Relaxed structures from a DFT study of the asymmetric 22° grain boundary (-1 0 -5)/(1 0 2) in C54 TiSi2

They can include metastable forms and reference structures, such as a clean host or a free molecule. Learned potentials proposed many of the starting structures, and made any amorphous part.

A form of the boundary (168 Si and 84 Ti atoms), relaxed in r2SCAN:
252
Lattice="8.228 0 0.0031 0 12.7446 -0.0037 -0.0488 -0.9271 34.1112" pbc="T T T"
Si 1.748 4.306 0.413
Si 4.441 4.278 0.38
Ti 7.205 4.313 0.416
Si 2.376 10.703 0.397
Ti 5.158 10.707 0.408
Si 7.924 10.693 0.389
Ti 1.031 0.208 1.199
Si 3.811 0.207 1.206
Si 6.482 0.216 1.217
Si 0.316 6.579 1.198
Ti 3.102 6.575 1.176
Si 5.887 6.579 1.185
Si 2.348 2.454 2.017
Ti 5.15 2.458 2.012
Si 7.93 2.47 2.029
Si 1.751 8.863 1.987
Si 4.435 8.873 1.993
Ti 7.208 8.855 1.998
Si 3.773 4.662 2.725
Ti 1.011 4.733 2.822
Si 0.315 11.108 2.787
Ti 3.066 11.125 2.819
Si 6.466 4.734 2.856
Si 5.841 11.142 2.854
Si 2.333 6.984 3.515
Ti 5.116 6.984 3.519
Si 1.758 0.603 3.617
Si 4.435 0.589 3.646
Ti 7.185 0.631 3.643
Si 7.873 6.971 3.635
Si 5.818 2.889 4.448
Ti 1.075 9.283 4.437
Si 3.836 9.29 4.405
Si 6.554 9.331 4.387
Ti 3.062 2.834 4.454
Si 0.261 2.939 4.467
Si 4.373 5.001 5.057
Si 8 11.496 5.222
Si 1.79 5.121 5.255
Si 2.362 11.551 5.302
Ti 7.169 5.135 5.369
Ti 5.24 11.51 5.425
Ti 3.195 7.294 5.798
Si 5.839 7.551 5.812
Si 0.496 7.36 5.928
Si 3.691 0.863 5.991
Ti 0.989 1.089 6.033
Si 6.523 1.177 6.042
Si 1.937 9.578 6.824
Si 2.273 3.361 6.872
Ti 7.227 9.459 6.914
Si 7.911 3.136 7.012
Ti 5.078 3.157 7.046
Si 4.485 9.308 6.978
Si 5.067 5.684 7.206
Si 7.434 12.194 7.481
Ti 1.206 5.694 7.737
Si 7.175 7.011 7.771
Ti 5.098 0.407 8.017
Si 2.44 0.556 8.071
Si 3.402 7.233 8.157
Si 0.645 10.725 8.615
Si 3.34 4.408 8.75
Ti 6.958 4.699 8.732
Ti 3.192 10.883 8.687
Si 5.758 10.858 8.682
Si 6.492 2.262 9.297
Ti 1.038 2.415 9.264
Si 3.779 2.126 9.397
Ti 5.125 8.598 9.512
Si 7.822 8.767 9.499
Si 2.419 8.747 9.77
Ti 7.195 -0.033 10.205
Si 0.302 6.325 10.188
Si 1.695 0.018 10.314
Si 4.416 -0.067 10.367
Ti 3.009 6.325 10.407
Si 5.786 6.307 10.407
Ti 5.036 3.993 10.988
Si 7.876 4.034 11.013
Si 2.253 3.979 11.086
Ti 0.996 10.416 11.098
Si 3.818 10.426 11.149
Si 6.478 10.426 11.076
Si 5.895 1.729 11.805
Si 0.3 1.752 11.786
Ti 7.187 8.086 11.842
Ti 3.106 1.713 11.874
Si 4.391 8.123 11.913
Si 1.686 8.121 11.983
Si 7.889 12.195 12.646
Ti 0.994 5.791 12.656
Si 3.784 5.795 12.712
Si 6.458 5.796 12.693
Si 2.344 12.183 12.704
Ti 5.133 12.176 12.702
Si 4.43 3.494 13.442
Ti 7.204 3.495 13.438
Si 1.743 3.494 13.471
Si 0.271 9.897 13.487
Ti 3.071 9.876 13.505
Si 5.858 9.877 13.487
Ti 0.992 1.206 14.243
Si 6.446 1.211 14.244
Si 3.786 1.206 14.269
Si 2.357 7.577 14.315
Ti 5.119 7.573 14.283
Si 7.892 7.581 14.259
Si 0.302 5.273 15.06
Ti 3.076 5.271 15.07
Si 5.846 5.276 15.066
Si 4.403 11.65 15.077
Si 1.731 11.659 15.078
Ti 7.186 11.655 15.057
Ti 5.118 2.982 15.848
Si 7.892 2.973 15.848
Si 2.341 2.971 15.852
Ti 1 9.353 15.869
Si 3.784 9.359 15.879
Si 6.457 9.358 15.871
Si 5.853 0.681 16.647
Si 0.296 0.684 16.652
Ti 3.075 0.682 16.654
Si 1.726 7.055 16.669
Si 4.408 7.055 16.665
Ti 7.192 7.056 16.659
Si 3.784 4.753 17.446
Si 6.467 4.752 17.442
Ti 1 4.751 17.452
Si 2.34 11.126 17.464
Ti 5.118 11.126 17.457
Si 7.897 11.124 17.458
Si 1.735 2.449 18.239
Si 4.408 2.449 18.232
Ti 7.192 2.455 18.242
Si 0.301 8.835 18.263
Ti 3.075 8.826 18.263
Si 5.851 8.836 18.259
Si 6.461 0.149 19.033
Si 3.789 0.158 19.034
Si 2.346 6.532 19.045
Ti 5.116 6.537 19.041
Ti 1.006 0.153 19.054
Si 7.89 6.534 19.051
Ti 3.074 4.235 19.828
Si 5.835 4.231 19.796
Si 4.406 10.602 19.842
Si 0.3 4.227 19.852
Si 1.746 10.596 19.867
Ti 7.2 10.602 19.868
Si 2.335 1.931 20.624
Ti 5.121 1.932 20.606
Si 7.922 1.911 20.624
Si 6.449 8.314 20.64
Ti 0.988 8.312 20.672
Si 3.762 8.313 20.669
Ti 3.059 -0.368 21.409
Si 5.848 -0.375 21.407
Si 1.734 6.012 21.418
Si 4.408 6.013 21.398
Si 0.303 -0.387 21.465
Ti 7.198 6.017 21.455
Si 6.506 3.686 22.128
Si 3.801 3.684 22.198
Ti 5.086 10.095 22.237
Ti 1.005 3.721 22.269
Si 2.297 10.079 22.306
Si 7.893 10.055 22.325
Si 1.714 1.382 23.035
Si 4.374 1.382 22.962
Ti 7.196 1.391 23.013
Si 5.94 7.829 23.025
Si 0.316 7.774 23.098
Ti 3.156 7.814 23.123
Si 2.407 5.501 23.704
Ti 5.183 5.482 23.704
Si 3.776 11.875 23.744
Si 6.498 11.79 23.797
Si 7.89 5.482 23.923
Ti 0.998 11.841 23.906
Si 5.774 3.06 24.341
Si 0.37 3.041 24.612
Ti 3.067 3.21 24.599
Si 4.413 9.681 24.714
Ti 7.155 9.393 24.847
Si 1.7 9.546 24.814
Si 2.434 0.95 25.428
Ti 5 0.925 25.424
Ti 1.234 7.109 25.379
Si 4.852 7.399 25.361
Si 7.547 1.083 25.496
Si 4.79 4.575 25.954
Si 5.752 11.252 26.04
Ti 3.094 11.401 26.094
Si 1.017 4.797 26.34
Ti 6.987 6.113 26.374
Si 0.759 -0.387 26.63
Si 3.125 6.124 26.905
Si 3.707 2.5 27.133
Si 0.281 8.672 27.099
Ti 3.115 8.65 27.065
Ti 0.965 2.349 27.197
Si 5.919 8.447 27.239
Si 6.255 2.229 27.287
Si 1.669 10.631 28.069
Ti 7.203 10.719 28.078
Si 4.501 10.945 28.119
Si 7.696 4.448 28.183
Si 2.353 4.257 28.299
Ti 4.997 4.514 28.313
Ti 2.952 0.297 28.686
Ti 1.023 6.672 28.742
Si 5.83 0.257 28.809
Si 0.192 0.312 28.889
Si 6.402 6.687 28.856
Si 3.82 6.807 29.054
Si 7.931 8.869 29.644
Si 1.638 2.477 29.724
Si 4.357 2.518 29.706
Ti 7.117 2.525 29.673
Si 2.374 8.919 29.663
Ti 5.13 8.973 29.657
Si 0.319 4.837 30.476
Ti 1.007 11.177 30.468
Si 3.757 11.219 30.465
Si 6.435 11.205 30.494
Ti 3.076 4.824 30.592
Si 5.859 4.824 30.596
Si 2.351 0.665 31.257
Ti 5.126 0.683 31.292
Si 7.877 0.7 31.324
Si 1.727 7.074 31.255
Ti 7.181 7.075 31.289
Si 4.42 7.146 31.386
Si 3.757 2.934 32.118
Si 6.441 2.945 32.124
Ti 0.985 2.952 32.113
Si 0.262 9.338 32.081
Ti 3.043 9.349 32.099
Si 5.844 9.353 32.094
Si 2.305 5.229 32.926
Ti 5.09 5.233 32.935
Si 7.876 5.229 32.912
Si 1.711 11.592 32.894
Si 4.381 11.601 32.905
Ti 7.161 11.6 32.912
Si 0.268 1.115 33.722
Ti 3.034 1.101 33.703
Si 5.817 1.105 33.714
Ti 0.987 7.495 33.695
Si 3.751 7.53 33.731
Si 6.444 7.501 33.698

A form of the boundary (168 Si and 84 Ti atoms), relaxed in r2SCAN:
252
Lattice="8.228 0 -0.0025 0 12.7446 0.0086 0.1016 -0.9664 33.8846" pbc="T T T"
Si 1.748 4.315 0.399
Si 4.422 4.316 0.39
Ti 7.195 4.323 0.405
Si 2.364 10.692 0.402
Ti 5.142 10.692 0.42
Si 7.913 10.681 0.392
Ti 1.02 0.206 1.185
Si 3.8 0.205 1.195
Si 6.468 0.212 1.21
Si 0.318 6.578 1.198
Ti 3.087 6.578 1.207
Si 5.868 6.578 1.195
Si 2.349 2.466 1.99
Ti 5.14 2.476 1.997
Si 7.919 2.474 2.006
Si 1.755 8.844 2.009
Si 4.422 8.842 2.01
Ti 7.201 8.843 2
Ti 1.036 4.736 2.799
Si 3.811 4.715 2.791
Si 6.485 4.747 2.84
Si 0.328 11.089 2.771
Ti 3.086 11.106 2.814
Si 5.867 11.107 2.85
Si 1.765 0.6 3.573
Si 4.44 0.597 3.6
Ti 7.186 0.627 3.608
Si 7.86 6.947 3.588
Si 2.371 6.991 3.614
Ti 5.13 6.982 3.587
Ti 3.088 2.846 4.401
Si 0.269 2.925 4.411
Si 5.816 2.91 4.431
Si 3.8 9.244 4.438
Si 6.526 9.247 4.406
Ti 1.046 9.266 4.439
Si 1.829 5.098 5.196
Si 4.401 5.085 5.24
Si 7.999 11.485 5.176
Ti 7.18 5.131 5.349
Ti 5.247 11.544 5.35
Si 2.385 11.566 5.257
Si 0.471 7.278 5.849
Si 3.712 0.896 5.935
Si 5.695 7.52 5.933
Ti 0.982 1.046 5.967
Si 6.515 1.192 5.992
Ti 3.118 7.338 6.08
Si 2.209 3.232 6.723
Si 4.535 9.531 6.838
Si 1.894 9.634 6.818
Si 7.875 3.085 6.941
Ti 7.286 9.473 6.87
Ti 5.064 3.174 7.01
Si 7.46 12.228 7.42
Ti 1.027 5.376 7.578
Si 4.763 5.778 7.64
Si 7.148 6.929 7.679
Ti 5.106 0.383 7.947
Si 2.449 0.549 7.988
Si 1.534 7.647 8.219
Si 0.703 10.865 8.6
Ti 3.283 10.946 8.614
Si 5.852 10.867 8.644
Si 3.123 4.214 8.66
Ti 6.947 4.636 8.667
Si 6.507 2.224 9.229
Ti 1.053 2.379 9.199
Si 3.813 2.085 9.332
Ti 5.257 8.549 9.274
Si 7.951 8.825 9.401
Si 2.701 8.82 9.811
Ti 3.103 6.34 10.04
Ti 7.261 -0.035 10.127
Si 0.328 6.223 10.053
Si 1.745 0.036 10.239
Si 4.497 -0.041 10.303
Si 5.823 6.29 10.28
Ti 5.077 3.972 10.862
Si 7.924 3.988 10.929
Si 2.296 4.01 10.991
Ti 1.105 10.428 11.038
Si 6.586 10.428 11.008
Si 3.945 10.5 11.088
Si 0.35 1.743 11.713
Si 5.953 1.734 11.732
Si 4.492 8.127 11.733
Ti 7.249 8.065 11.705
Ti 3.158 1.725 11.793
Si 1.721 8.103 11.86
Ti 1.031 5.785 12.51
Si 3.807 5.823 12.498
Si 6.498 5.777 12.583
Si 2.427 12.183 12.621
Ti 5.224 12.168 12.615
Si 7.979 12.186 12.559
Si 4.482 3.512 13.327
Ti 7.262 3.491 13.35
Si 1.805 3.509 13.376
Si 0.352 9.881 13.387
Ti 3.146 9.861 13.391
Si 5.927 9.856 13.385
Ti 1.068 1.21 14.146
Ti 5.162 7.562 14.137
Si 7.936 7.568 14.137
Si 3.863 1.213 14.172
Si 6.522 1.21 14.154
Si 2.416 7.565 14.177
Si 0.367 5.272 14.937
Ti 3.15 5.278 14.932
Si 5.916 5.282 14.954
Si 4.46 11.647 14.973
Ti 7.245 11.643 14.953
Si 1.793 11.651 14.972
Ti 5.182 2.987 15.739
Si 7.957 2.977 15.745
Si 2.409 2.986 15.751
Ti 1.065 9.338 15.754
Si 3.848 9.348 15.764
Si 6.522 9.341 15.759
Si 0.356 0.682 16.542
Ti 3.131 0.683 16.545
Si 5.909 0.683 16.541
Si 1.799 7.043 16.545
Si 4.479 7.047 16.549
Ti 7.265 7.046 16.545
Ti 1.055 4.755 17.34
Si 3.841 4.755 17.336
Si 6.52 4.758 17.341
Si 2.411 11.118 17.344
Ti 5.188 11.118 17.34
Si 7.963 11.119 17.343
Si 1.798 2.46 18.127
Si 4.472 2.453 18.121
Ti 7.254 2.463 18.131
Si 0.363 8.824 18.141
Ti 3.138 8.814 18.147
Si 5.911 8.815 18.135
Ti 1.074 0.158 18.932
Si 3.86 0.154 18.912
Si 6.527 0.151 18.913
Si 2.403 6.519 18.931
Si 7.952 6.529 18.948
Ti 5.169 6.524 18.954
Si 0.383 4.234 19.749
Ti 3.158 4.239 19.748
Si 5.904 4.236 19.708
Si 1.797 10.591 19.731
Si 4.456 10.588 19.713
Ti 7.252 10.591 19.739
Si 2.392 1.945 20.5
Ti 5.174 1.94 20.494
Si 7.967 1.92 20.498
Ti 1.057 8.31 20.535
Si 6.515 8.293 20.509
Si 3.837 8.289 20.558
Si 0.34 -0.385 21.326
Ti 3.095 -0.367 21.27
Si 5.893 -0.382 21.265
Si 1.822 6.024 21.303
Si 4.513 5.978 21.388
Ti 7.288 6.016 21.375
Si 6.599 3.698 22.026
Ti 5.162 10.076 22.092
Ti 1.071 3.736 22.181
Si 3.828 3.674 22.152
Si 2.367 10.067 22.154
Si 7.969 10.058 22.172
Si 4.374 1.301 22.798
Ti 7.214 1.373 22.847
Si 1.734 1.373 22.878
Si 6.024 7.791 22.895
Si 0.395 7.813 22.956
Ti 3.243 7.83 23.023
Si 2.496 5.511 23.605
Si 3.822 11.842 23.582
Si 6.574 11.765 23.646
Ti 5.216 5.461 23.846
Si 7.991 5.579 23.833
Ti 1.059 11.836 23.758
Si 5.619 2.981 24.074
Si 0.368 2.976 24.485
Ti 3.062 3.253 24.611
Si 4.507 9.716 24.553
Ti 7.266 9.422 24.686
Si 1.812 9.577 24.657
Si 2.468 0.934 25.241
Ti 1.373 7.165 25.218
Si 5.196 7.587 25.225
Ti 5.036 0.855 25.272
Si 7.617 0.937 25.286
Si 6.785 4.154 25.666
Si 5.871 11.252 25.897
Ti 3.213 11.418 25.938
Si 1.172 4.872 26.206
Si 3.556 6.023 26.245
Ti 7.293 6.425 26.307
Si 0.859 -0.427 26.466
Ti 3.255 8.627 26.875
Si 0.444 8.716 26.944
Ti 1.034 2.328 27.016
Si 3.785 2.27 27.047
Si 6.426 2.167 27.067
Si 6.111 8.569 27.162
Ti 5.201 4.463 27.805
Si 1.805 10.609 27.893
Ti 7.338 10.755 27.918
Si 2.624 4.281 27.952
Si 7.849 4.523 28.036
Si 4.608 10.905 27.95
Ti 3.072 0.257 28.535
Ti 1.14 6.67 28.537
Si 5.935 0.235 28.628
Si 3.919 6.716 28.645
Si 0.32 0.316 28.71
Si 6.491 6.703 28.69
Ti 7.273 2.535 29.446
Si 4.52 2.558 29.447
Si 1.794 2.554 29.479
Si 2.503 8.891 29.454
Si 8.05 8.876 29.474
Ti 5.232 8.955 29.484
Ti 3.19 4.819 30.299
Si 5.949 4.811 30.272
Si 0.46 4.854 30.298
Ti 1.133 11.174 30.277
Si 3.88 11.204 30.285
Si 6.555 11.201 30.312
Si 2.453 0.694 31.035
Si 1.835 7.054 31.046
Ti 5.234 0.695 31.071
Si 7.991 0.712 31.114
Si 4.509 7.086 31.094
Ti 7.283 7.066 31.086
Ti 1.118 2.958 31.885
Si 3.897 2.96 31.875
Si 6.564 2.957 31.876
Si 0.4 9.327 31.88
Ti 3.18 9.325 31.889
Si 5.971 9.335 31.896
Si 2.452 5.223 32.691
Ti 5.233 5.223 32.678
Si 8.002 5.223 32.687
Si 1.851 11.589 32.675
Si 4.52 11.596 32.69
Ti 7.299 11.595 32.7
Si 0.406 1.12 33.493
Ti 3.177 1.109 33.465
Si 5.955 1.109 33.483
Ti 1.124 7.478 33.48
Si 3.898 7.485 33.495
Si 6.572 7.486 33.486
